Relaxed structures from a DFT study of the (331) twin boundary in C54 TiSi2

They can include metastable forms and reference structures, such as a clean host or a free molecule. Learned potentials proposed many of the starting structures, and made any amorphous part.

One form of the boundary (72 Si and 36 Ti atoms), relaxed in r2SCAN:
108
Lattice="4.7576 0 0 1.2001 12.9482 0 0 0 24.4916" pbc="T T T"
Si 1.483 0.176 0.973
Si 5.043 4.514 0.984
Ti 3.898 8.811 0.954
Si 2.62 2.404 1.316
Ti 1.551 6.717 1.276
Si 5.088 11.039 1.3
Si 2.719 4.731 2.315
Si 1.512 9.041 2.308
Ti 3.81 0.409 2.381
Si 0.31 2.621 2.612
Si 3.906 6.918 2.658
Ti 2.7 11.255 2.734
Si 3.975 9.23 3.637
Si 1.332 0.649 3.762
Ti 5.067 4.931 3.754
Ti 2.694 2.821 3.948
Si 1.676 7.099 3.958
Si 5.082 11.407 3.985
Ti 1.575 9.423 5.043
Si 3.686 0.799 5.123
Si 0.564 2.939 5.246
Si 2.579 5.107 5.196
Ti 4.136 7.365 5.318
Si 3.014 11.681 5.349
Ti 1.157 0.891 6.488
Si 4.793 5.207 6.457
Si 3.543 9.413 6.56
Si 5.558 11.582 6.61
Si 1.907 7.273 6.683
Ti 3.354 2.949 6.763
Si 3.455 0.625 7.848
Si 2.103 4.933 7.821
Ti 0.915 9.295 7.858
Si 4.311 7.123 8.044
Ti 3.289 11.405 8.052
Si 0.996 2.756 8.169
Si 0.928 0.444 9.148
Ti 4.479 4.781 9.072
Si 3.289 9.095 9.193
Ti 2.031 6.883 9.425
Si 3.29 2.567 9.498
Si 5.698 11.206 9.491
Ti 3.33 0.243 10.529
Si 2.109 4.565 10.506
Si 0.842 8.878 10.49
Si 4.462 6.65 10.832
Si 3.264 10.988 10.822
Ti 0.919 2.337 10.852
Si 4.429 4.335 11.825
Si 0.969 0.016 11.905
Ti 3.268 8.653 11.865
Si 2.01 6.458 12.147
Si 3.308 2.139 12.227
Ti 5.668 10.769 12.187
Ti 2.059 4.137 13.2
Si 0.915 8.435 13.229
Si 4.475 12.773 13.219
Si 0.87 1.909 13.546
Ti 4.407 6.231 13.522
Si 3.337 10.544 13.561
Si 4.446 3.907 14.554
Si 3.238 8.217 14.561
Ti 2.148 12.539 14.627
Si 2.051 6.03 14.903
Si 5.648 10.327 14.858
Ti 3.257 1.693 14.979
Si 1.983 3.718 15.882
Ti 0.89 8.017 16
Si 4.626 12.299 16.007
Si 0.876 1.541 16.231
Si 4.282 5.849 16.204
Ti 3.264 10.127 16.194
Ti 4.383 3.525 17.289
Si 3.379 7.841 17.442
Si 2.272 12.149 17.369
Si 5.393 10.009 17.492
Si 2.943 1.267 17.595
Ti 1.822 5.583 17.564
Si 1.165 7.741 18.703
Ti 4.8 12.057 18.734
Si 2.414 3.535 18.806
Si 0.4 1.367 18.856
Si 4.051 5.675 18.928
Ti 2.604 9.999 19.009
Ti 5.042 3.653 20.104
Si 3.855 8.015 20.067
Si 2.503 12.323 20.094
Ti 2.669 1.543 20.298
Si 1.647 5.825 20.29
Si 4.961 10.192 20.415
Ti 1.478 8.167 21.318
Si 2.669 3.853 21.439
Si 5.03 12.504 21.394
Si 0.259 1.743 21.736
Ti 3.926 6.065 21.671
Si 2.667 10.381 21.744
Si 5.116 4.07 22.736
Si 3.849 8.384 22.752
Ti 2.628 12.705 22.775
Si 2.694 1.961 23.068
Si 1.496 6.299 23.078
Ti 5.038 10.611 23.098
Ti 2.69 4.295 24.111
Si 1.529 8.613 24.07
Si 4.989 12.932 24.151
Ti 0.289 2.179 24.433
Si 3.947 6.49 24.393
Si 2.65 10.809 24.473

One form of the boundary (72 Si and 36 Ti atoms), relaxed in r2SCAN:
108
Lattice="4.7576 0 0 1.2001 12.9482 0 0 0 24.6291" pbc="T T T"
Ti 4.787 7.678 0.148
Si 3.599 12 0.143
Si 1.169 3.367 0.187
Ti 2.388 1.382 1.205
Si 1.237 5.673 1.185
Si 4.737 10.01 1.194
Si 3.613 3.598 1.494
Si 2.381 7.896 1.526
Ti 1.198 12.232 1.51
Si 2.387 10.241 2.526
Si 4.74 1.595 2.571
Ti 3.59 5.898 2.612
Si 4.848 8.131 2.837
Ti 1.212 3.795 2.946
Si 3.542 12.407 2.864
Si 2.394 1.759 3.937
Si 1.163 6.153 3.851
Ti 4.713 10.415 3.932
Ti 2.522 8.309 4.143
Si 3.556 3.923 4.227
Si 1.263 12.62 4.177
Ti 4.792 1.979 5.476
Si 1.292 4.256 5.476
Si 3.558 6.27 5.476
Si 5 8.277 5.476
Si 2.262 10.644 5.476
Ti 3.657 12.774 5.476
Si 3.556 3.923 6.726
Ti 2.522 8.309 6.809
Si 1.263 12.62 6.775
Si 2.394 1.759 7.015
Ti 4.713 10.415 7.02
Si 1.163 6.153 7.101
Ti 1.212 3.795 8.006
Si 4.848 8.131 8.115
Si 3.542 12.407 8.088
Ti 3.59 5.898 8.34
Si 4.74 1.595 8.381
Si 2.387 10.241 8.426
Si 2.381 7.896 9.426
Ti 1.198 12.232 9.442
Si 3.613 3.598 9.458
Ti 2.388 1.382 9.747
Si 1.237 5.673 9.768
Si 4.737 10.01 9.758
Si 1.169 3.367 10.765
Ti 4.787 7.678 10.805
Si 3.599 12 10.809
Si 4.796 1.162 11.139
Si 3.532 5.489 11.091
Ti 2.379 9.777 11.137
Ti 3.578 3.171 12.129
Si 1.162 11.786 12.128
Si 2.426 7.459 12.175
Si 2.359 0.949 12.458
Ti 1.171 5.271 12.462
Si 4.789 9.581 12.501
Si 1.221 2.938 13.509
Si 4.721 7.275 13.499
Ti 3.569 11.567 13.52
Ti 4.76 0.716 13.825
Si 3.577 5.052 13.841
Si 2.344 9.35 13.808
Si 3.571 2.707 14.841
Ti 2.368 7.051 14.927
Si 1.217 11.354 14.886
Si 2.415 0.541 15.178
Si 1.11 4.817 15.151
Ti 4.746 9.153 15.261
Ti 1.245 2.533 16.247
Si 4.795 6.795 16.165
Si 3.564 11.189 16.252
Si 4.695 0.328 16.492
Ti 3.435 4.64 16.457
Si 2.401 9.026 16.541
Ti 2.301 0.174 17.791
Si 3.696 2.305 17.791
Si 0.957 4.671 17.791
Si 2.4 6.678 17.791
Si 4.665 8.692 17.791
Ti 1.166 10.97 17.791
Si 2.401 9.026 19.04
Si 4.695 0.328 19.09
Ti 3.435 4.64 19.124
Ti 1.245 2.533 19.334
Si 3.564 11.189 19.33
Si 4.795 6.795 19.416
Ti 4.746 9.153 20.32
Si 2.415 0.541 20.403
Si 1.11 4.817 20.43
Si 3.571 2.707 20.74
Ti 2.368 7.051 20.655
Si 1.217 11.354 20.696
Si 3.577 5.052 21.74
Ti 4.76 0.716 21.756
Si 2.344 9.35 21.773
Si 1.221 2.938 22.072
Si 4.721 7.275 22.082
Ti 3.569 11.567 22.061
Si 2.359 0.949 23.123
Ti 1.171 5.271 23.119
Si 4.789 9.581 23.08
Si 2.426 7.459 23.406
Ti 3.578 3.171 23.452
Si 1.162 11.786 23.454
Si 4.796 1.162 24.442
Ti 2.379 9.777 24.444
Si 3.532 5.489 24.49

One form of the boundary (72 Si and 36 Ti atoms), relaxed in r2SCAN:
108
Lattice="4.7576 0 0 1.2001 12.9482 0 0 0 24.5478" pbc="T T T"
Si 1.818 1.347 0.328
Ti 0.639 5.652 0.284
Si 4.253 9.978 0.264
Si 1.858 3.653 1.316
Si 5.371 7.983 1.314
Ti 4.24 12.304 1.35
Si 4.271 1.564 1.64
Si 2.982 5.839 1.638
Ti 1.853 10.183 1.664
Ti 4.21 3.875 2.691
Si 3.014 8.177 2.688
Si 1.846 12.521 2.696
Si 0.651 6.11 2.939
Si 4.183 10.347 2.945
Ti 1.921 1.766 3.071
Si 1.626 4.178 4.13
Si 4.329 12.723 4.137
Ti 5.359 8.393 4.22
Si 1.879 10.578 4.175
Si 4.358 1.887 4.264
Ti 3.034 6.275 4.26
Si 4.142 10.537 5.446
Ti 1.936 12.775 5.415
Si 0.619 6.131 5.539
Si 2.965 8.283 5.733
Si 2.113 1.938 5.797
Ti 3.925 3.996 5.765
Ti 1.764 10.294 6.712
Si 4.344 1.724 6.846
Si 2.864 6.011 6.852
Si 5.282 8.114 7.085
Ti 4.228 12.494 7.113
Si 1.705 3.835 7.257
Ti 5.291 5.83 8.195
Si 4.187 10.148 8.179
Si 1.799 12.25 8.343
Si 1.796 1.417 8.354
Si 4.043 3.625 8.483
Ti 2.937 7.948 8.473
Ti 4.177 1.279 9.522
Si 1.739 9.949 9.48
Si 2.95 5.632 9.567
Si 4.113 12.042 9.827
Ti 1.723 3.401 9.864
Si 5.353 7.739 9.869
Si 1.793 1.069 10.933
Si 0.512 5.412 10.863
Ti 4.133 9.738 10.871
Si 4.145 3.186 11.234
Si 2.908 7.522 11.196
Ti 1.741 11.833 11.197
Si 4.072 0.875 12.222
Ti 2.931 5.184 12.248
Si 1.775 9.508 12.256
Si 1.704 2.97 12.538
Ti 5.318 7.297 12.558
Si 4.14 11.601 12.602
Ti 1.717 0.644 13.624
Si 0.587 4.965 13.588
Si 4.1 9.296 13.59
Ti 4.105 2.765 13.938
Si 2.975 7.109 13.912
Si 1.687 11.384 13.914
Si 4.112 0.427 14.97
Si 2.944 4.771 14.962
Ti 1.748 9.073 14.965
Si 1.775 2.601 15.219
Si 5.307 6.838 15.213
Ti 4.037 11.183 15.345
Si 1.629 0.226 16.411
Si 4.079 2.37 16.449
Si 4.332 8.77 16.404
Ti 0.598 4.555 16.494
Ti 2.924 6.673 16.534
Si 1.599 11.061 16.538
Ti 4.022 0.173 17.689
Si 1.816 2.411 17.72
Si 5.339 6.817 17.813
Si 2.992 4.666 18.007
Ti 2.032 8.952 18.039
Si 3.845 11.01 18.071
Ti 4.194 2.654 18.986
Si 3.093 6.937 19.126
Si 1.614 11.224 19.12
Ti 1.73 0.454 19.387
Si 0.675 4.834 19.359
Si 4.253 9.113 19.531
Si 1.77 2.8 20.453
Ti 0.666 7.119 20.468
Si 4.159 0.698 20.617
Si 4.162 11.532 20.627
Ti 3.02 5 20.747
Si 1.914 9.323 20.757
Si 4.219 2.999 21.753
Si 3.008 7.316 21.841
Ti 1.781 11.669 21.795
Si 1.845 0.906 22.101
Si 0.605 5.209 22.143
Ti 4.234 9.547 22.138
Ti 1.824 3.211 23.144
Si 5.446 7.536 23.137
Si 4.165 11.879 23.207
Ti 4.216 1.115 23.471
Si 3.05 5.426 23.47
Si 1.813 9.762 23.508
Si 4.183 3.44 24.53
Ti 3.026 7.764 24.522
Si 1.885 12.073 24.496

One form of the boundary (144 Si and 72 Ti atoms), relaxed in r2SCAN:
216
Lattice="9.5151 0 0 -3.5575 12.9482 0 0 0 24.4655" pbc="T T T"
Si 1.499 8.596 0.012
Si 6.241 8.606 0.018
Ti 2.672 4.295 0.064
Ti 7.43 4.295 0.071
Si 0.205 12.94 0.105
Si 4.965 12.937 0.116
Si -0.833 6.488 0.34
Si 3.916 6.501 0.332
Ti 0.267 2.186 0.398
Ti 5.025 2.175 0.391
Si -2.164 10.806 0.425
Si 2.615 10.812 0.433
Si 1.462 0.188 1.416
Si 0.27 4.515 1.433
Si 5.013 4.514 1.421
Ti -0.9 8.813 1.395
Ti 3.861 8.812 1.405
Si 6.205 0.157 1.452
Ti 1.526 6.718 1.749
Ti 6.286 6.707 1.708
Si 2.597 2.408 1.765
Si 7.356 2.398 1.765
Si 5.031 11.045 1.753
Si 0.26 11.055 1.759
Si 1.457 9.041 2.643
Si 6.2 9.038 2.736
Ti 3.79 0.419 2.833
Ti 8.545 0.41 2.842
Si 2.705 4.726 2.764
Si 7.445 4.728 2.767
Si 0.306 2.628 3.073
Si 5.065 2.622 3.063
Si -0.863 6.907 3.076
Si 3.897 6.907 3.094
Ti -2.106 11.274 3.16
Ti 2.632 11.2 3.262
Si -0.974 9.225 4.005
Si 4.034 9.213 4.049
Si 1.331 0.639 4.24
Si 6.064 0.648 4.245
Ti 5.038 4.926 4.206
Ti 0.285 4.946 4.254
Si 1.7 7.114 4.335
Ti 2.687 2.824 4.4
Ti 7.467 2.814 4.384
Si 6.439 7.081 4.38
Si 5.046 11.414 4.436
Si 0.215 11.468 4.449
Si 1.225 9.372 5.291
Ti 6.242 9.401 5.45
Si 3.724 0.824 5.558
Si 8.425 0.777 5.588
Si 7.31 5.095 5.641
Si 0.608 2.934 5.721
Si 5.397 2.969 5.719
Si 2.65 5.037 5.676
Ti -0.728 7.429 5.705
Ti 4.195 7.325 5.75
Si -1.786 11.611 5.815
Si 3.086 11.674 5.868
Ti 1.17 0.862 6.94
Ti 5.939 0.902 6.929
Si -0.034 5.185 6.9
Si 4.82 5.202 6.942
Ti 1.755 7.105 6.9
Si 3.316 9.339 6.978
Si 6.612 7.253 7.147
Si -1.462 9.379 7.108
Si 5.597 11.59 7.101
Si 0.826 11.713 7.093
Ti 3.42 2.926 7.207
Ti 8.143 2.966 7.197
Ti 0.885 9.389 8.148
Si 2.216 4.917 8.245
Si 8.235 0.64 8.296
Si 3.466 0.66 8.313
Si 6.878 4.928 8.285
Ti 5.639 9.299 8.295
Si 4.168 7.108 8.406
Si -0.371 7.192 8.487
Ti -1.423 11.436 8.535
Ti 3.322 11.393 8.487
Si 5.792 2.746 8.627
Si 1.053 2.784 8.583
Ti -0.238 4.805 9.508
Ti 4.537 4.76 9.547
Si 5.716 0.429 9.596
Si 0.949 0.456 9.595
Si -1.462 9.12 9.639
Si 3.259 9.079 9.588
Si 8.102 2.58 9.94
Ti 2.042 6.865 9.892
Ti 6.835 6.892 9.859
Si 0.969 11.195 9.919
Si 5.738 11.208 9.936
Si 3.331 2.561 9.952
Si 2.152 4.554 10.931
Si 6.908 4.572 10.944
Si 0.878 8.895 10.909
Si 5.605 8.883 10.914
Ti 3.356 0.239 10.98
Ti 8.111 0.245 10.967
Si 4.48 6.664 11.244
Si 3.289 10.982 11.245
Ti 0.961 2.343 11.291
Ti 5.717 2.34 11.298
Si -0.261 6.67 11.264
Si -1.47 10.996 11.271
Si 4.459 4.353 12.244
Si 0.993 0.011 12.349
Si 5.753 0.008 12.338
Si -0.284 4.343 12.25
Ti -1.473 8.653 12.303
Ti 3.286 8.653 12.297
Si 2.041 6.447 12.564
Si 6.791 6.46 12.573
Ti 0.933 10.773 12.623
Ti 5.69 10.762 12.631
Si 3.342 2.136 12.666
Si 8.122 2.142 12.658
Ti 2.097 4.136 13.638
Ti 6.858 4.135 13.628
Si 4.495 12.76 13.648
Si 0.945 8.434 13.654
Si 5.688 8.433 13.666
Si -0.247 12.791 13.685
Ti -0.329 6.242 13.941
Si 0.926 1.903 13.986
Si 5.698 1.893 13.992
Ti 4.432 6.23 13.982
Si -1.398 10.55 13.998
Si 3.36 10.54 13.998
Si 4.501 3.907 14.876
Si -0.243 3.911 14.969
Si -1.487 8.22 14.999
Si 3.252 8.223 14.997
Ti -2.588 12.538 15.074
Ti 2.168 12.529 15.066
Si 2.061 6.041 15.326
Si 6.82 6.041 15.309
Si 0.893 10.326 15.296
Si 5.651 10.32 15.306
Ti 8.064 1.674 15.393
Ti 3.326 1.748 15.495
Si 6.931 3.723 16.238
Si 1.924 3.735 16.282
Ti 0.92 8.022 16.439
Ti 5.672 8.002 16.486
Si -0.106 12.3 16.478
Si 4.627 12.309 16.473
Si 4.258 5.834 16.568
Si -0.481 5.867 16.612
Ti -1.509 10.134 16.617
Ti 3.271 10.124 16.633
Si 0.911 1.534 16.668
Si 5.743 1.48 16.681
Si 4.733 3.576 17.523
Ti -0.285 3.547 17.682
Si 2.234 12.124 17.791
Si -2.467 12.171 17.821
Ti 6.685 5.519 17.938
Si -1.352 7.853 17.873
Si 3.308 7.912 17.909
Si 7.743 1.337 18.048
Ti 1.762 5.624 17.983
Si 0.56 9.98 17.952
Si 5.35 10.014 17.954
Si 2.872 1.274 18.101
Ti 4.203 5.843 19.133
Si 5.992 7.764 19.132
Si 2.642 3.609 19.21
Si 1.138 7.746 19.175
Ti 0.018 12.046 19.161
Ti 4.788 12.086 19.173
Si 5.132 1.235 19.326
Si 0.361 1.358 19.334
Si 7.419 3.569 19.341
Si -0.655 5.695 19.38
Ti -2.185 9.982 19.429
Ti 2.538 10.022 19.44
Ti 5.073 3.559 20.381
Ti 0.318 3.649 20.528
Si -0.921 8.02 20.518
Si 3.742 8.031 20.478
Si -2.277 12.308 20.529
Si 2.491 12.288 20.546
Si 1.79 5.84 20.639
Ti 2.635 1.555 20.72
Si 6.329 5.756 20.72
Ti 7.381 1.513 20.768
Si 4.905 10.164 20.816
Si 0.166 10.202 20.86
Ti 6.196 8.143 21.741
Si 2.698 3.869 21.821
Ti 1.42 8.188 21.78
Si 0.241 12.519 21.829
Si 5.008 12.493 21.827
Si 7.419 3.828 21.871
Ti -0.877 6.056 22.092
Ti 3.916 6.083 22.125
Si 0.219 1.74 22.169
Si 4.989 1.753 22.152
Si -2.145 10.368 22.173
Si 2.627 10.387 22.185
Si 0.353 4.065 23.147
Si 5.08 4.053 23.141
Si -0.951 8.377 23.177
Si 3.806 8.394 23.164
Ti -2.154 12.703 23.2
Ti 2.602 12.709 23.212
Si 2.668 1.967 23.478
Si 7.428 1.952 23.504
Si 1.477 6.284 23.476
Si 6.219 6.278 23.496
Ti 0.241 10.608 23.53
Ti 4.997 10.605 23.523

The cleaved cell (72 Si and 36 Ti atoms), relaxed in r2SCAN:
108
Lattice="4.7576 0 0 1.2001 12.9482 0 0 0 37.4916" pbc="T T F"
Si 3.255 0.399 6.379
Si 0.888 3.598 6.828
Ti 0.918 0.966 7.168
Si 5.728 11.616 7.433
Ti 3.308 2.876 7.45
Si 1.407 7.056 7.462
Si 2.213 5.015 8.335
Ti 0.972 9.337 8.459
Ti 3.29 11.464 8.641
Si 3.371 0.709 8.704
Si 4.386 7.233 8.936
Si 0.974 2.695 8.989
Ti 4.473 4.816 9.68
Si 3.298 9.17 9.691
Si 0.887 0.425 9.849
Ti 2.103 6.912 10.126
Si 5.694 11.209 10.145
Si 3.251 2.628 10.2
Si 0.864 8.892 11.124
Ti 3.33 0.262 11.217
Si 2.099 4.61 11.151
Ti 0.919 2.377 11.54
Si 4.497 6.677 11.495
Si 3.27 11.009 11.462
Si 4.418 4.368 12.486
Ti 3.289 8.684 12.495
Si 0.981 0.034 12.584
Si 2.034 6.49 12.808
Ti 5.672 10.79 12.835
Si 3.322 2.159 12.925
Ti 2.066 4.164 13.856
Si 0.936 8.462 13.886
Si 4.482 12.788 13.895
Si 0.879 1.936 14.225
Ti 4.432 6.264 14.186
Si 3.344 10.561 14.213
Si 4.458 3.94 15.217
Si 3.25 8.246 15.21
Ti 2.165 12.56 15.293
Si 5.66 10.352 15.511
Ti 3.271 1.72 15.643
Si 2.075 6.058 15.563
Si 1.996 3.744 16.54
Ti 0.902 8.042 16.652
Si 4.646 12.324 16.673
Ti 3.279 10.152 16.848
Si 0.892 1.566 16.895
Si 4.298 5.878 16.865
Ti 4.396 3.551 17.95
Si 2.286 12.172 18.025
Si 3.394 7.869 18.098
Si 5.411 10.036 18.147
Ti 1.836 5.611 18.219
Si 2.961 1.291 18.255
Si 1.181 7.772 19.361
Ti 4.82 12.085 19.394
Si 0.417 1.394 19.513
Si 2.427 3.562 19.462
Si 4.055 5.704 19.591
Ti 2.62 10.029 19.665
Si 3.867 8.043 20.725
Ti 5.053 3.68 20.756
Si 2.521 12.352 20.751
Si 1.656 5.855 20.947
Ti 2.687 1.57 20.956
Si 4.972 10.22 21.073
Ti 1.484 8.197 21.98
Si 2.675 3.879 22.095
Si 5.05 12.532 22.056
Ti 3.927 6.092 22.328
Si 0.28 1.763 22.383
Si 2.68 10.414 22.391
Si 5.126 4.094 23.375
Si 3.842 8.42 23.406
Ti 2.651 12.735 23.435
Si 2.724 1.982 23.712
Si 1.479 6.326 23.735
Ti 5.049 10.64 23.758
Si 1.526 8.628 24.722
Si 3.819 0.007 24.819
Ti 2.684 4.314 24.752
Si 3.917 6.53 25.031
Ti 0.326 2.201 25.08
Si 2.642 10.833 25.132
Si 5.027 4.574 26.086
Ti 3.883 8.833 26.101
Si 1.516 0.206 26.153
Ti 1.525 6.747 26.44
Si 5.104 11.061 26.447
Si 2.65 2.409 26.47
Si 2.711 4.75 27.438
Si 1.47 9.047 27.5
Ti 3.87 0.427 27.617
Si 0.339 2.706 27.608
Si 3.853 6.898 27.822
Ti 2.706 11.252 27.82
Si 3.93 9.218 28.723
Ti 5.101 4.89 28.888
Si 1.62 0.538 28.999
Ti 2.663 2.874 29.127
Si 5.039 11.386 29.241
Si 1.528 7.118 29.283
Si 0.23 2.286 29.906
Si 2.756 5.191 30.049
Ti 1.511 9.427 30.182
Ti 3.907 7.416 30.463
Si 2.447 11.728 30.523
Si 3.879 9.851 31.113

The cleaved cell (72 Si and 36 Ti atoms), relaxed in r2SCAN:
108
Lattice="4.7576 0 0 1.2001 12.9482 0 0 0 37.4916" pbc="T T F"
Si 3.25 0.379 6.246
Ti 0.9 0.842 7.131
Si 4.876 4.863 7.066
Ti 3.307 2.888 7.355
Si 5.68 11.597 7.404
Si 3.259 8.606 7.696
Si 2.173 4.953 8.334
Si 4.789 6.886 8.404
Ti 0.939 9.318 8.414
Si 3.326 0.704 8.601
Si 0.904 2.839 8.602
Ti 3.266 11.382 8.558
Si 0.871 0.452 9.733
Ti 4.44 4.776 9.739
Si 3.353 9.222 9.928
Ti 2.155 6.925 9.973
Si 3.236 2.611 10.105
Si 5.703 11.223 10.101
Ti 3.318 0.286 11.147
Si 2.087 4.607 11.097
Si 0.896 8.889 11.071
Ti 0.891 2.382 11.432
Si 4.524 6.688 11.391
Si 3.251 11.07 11.461
Si 4.412 4.377 12.427
Si 0.945 0.081 12.524
Ti 3.319 8.687 12.452
Si 2.05 6.499 12.74
Si 3.297 2.179 12.843
Ti 5.671 10.805 12.784
Ti 2.061 4.181 13.802
Si 0.957 8.474 13.834
Si 4.471 12.811 13.826
Ti 4.441 6.28 14.111
Si 0.865 1.959 14.153
Si 3.352 10.578 14.166
Si 4.456 3.959 15.158
Si 3.265 8.255 15.165
Ti 2.162 12.58 15.225
Si 2.078 6.076 15.497
Si 5.663 10.371 15.453
Ti 3.265 1.741 15.575
Si 1.992 3.766 16.476
Ti 0.911 8.062 16.591
Si 4.644 12.345 16.609
Si 0.89 1.586 16.828
Si 4.304 5.895 16.8
Ti 3.284 10.171 16.79
Ti 4.398 3.571 17.883
Si 3.398 7.887 18.037
Si 2.294 12.192 17.968
Si 5.418 10.056 18.085
Si 2.959 1.311 18.194
Ti 1.843 5.628 18.16
Si 1.181 7.785 19.298
Ti 4.822 12.102 19.331
Si 2.439 3.582 19.407
Si 0.419 1.413 19.454
Si 4.073 5.718 19.524
Ti 2.619 10.045 19.609
Ti 5.062 3.697 20.701
Si 3.869 8.06 20.663
Si 2.525 12.37 20.692
Ti 2.69 1.587 20.901
Si 1.665 5.871 20.883
Si 4.97 10.24 21.016
Ti 1.486 8.215 21.917
Si 2.684 3.897 22.038
Si 5.056 12.55 21.995
Si 0.286 1.781 22.327
Ti 3.941 6.106 22.267
Si 2.677 10.433 22.334
Si 5.131 4.104 23.325
Si 3.843 8.433 23.339
Ti 2.662 12.754 23.381
Si 2.736 2 23.657
Si 1.492 6.337 23.665
Ti 5.04 10.655 23.69
Si 1.519 8.654 24.648
Ti 2.692 4.33 24.708
Si 3.829 0.025 24.752
Ti 0.34 2.213 25.039
Si 3.924 6.555 24.968
Si 2.634 10.851 25.064
Si 5.03 4.596 26.031
Si 1.546 0.214 26.101
Ti 3.87 8.856 26.06
Ti 1.539 6.76 26.345
Si 2.675 2.414 26.42
Si 5.066 11.081 26.395
Si 2.724 4.749 27.391
Si 1.458 9.085 27.387
Ti 3.934 0.451 27.519
Si 0.374 2.748 27.564
Si 3.85 6.926 27.759
Ti 2.661 11.25 27.753
Ti 5.045 4.908 28.934
Si 1.547 7.178 28.89
Si 3.883 9.314 28.89
Si 1.81 0.412 29.087
Ti 2.718 2.844 29.078
Si 5.152 11.427 29.158
Si 0.28 2.132 29.795
Si 2.702 5.123 30.088
Ti 1.529 9.362 30.137
Ti 3.879 7.316 30.361
Si 3.098 11.337 30.425
Si 1.471 6.853 31.245
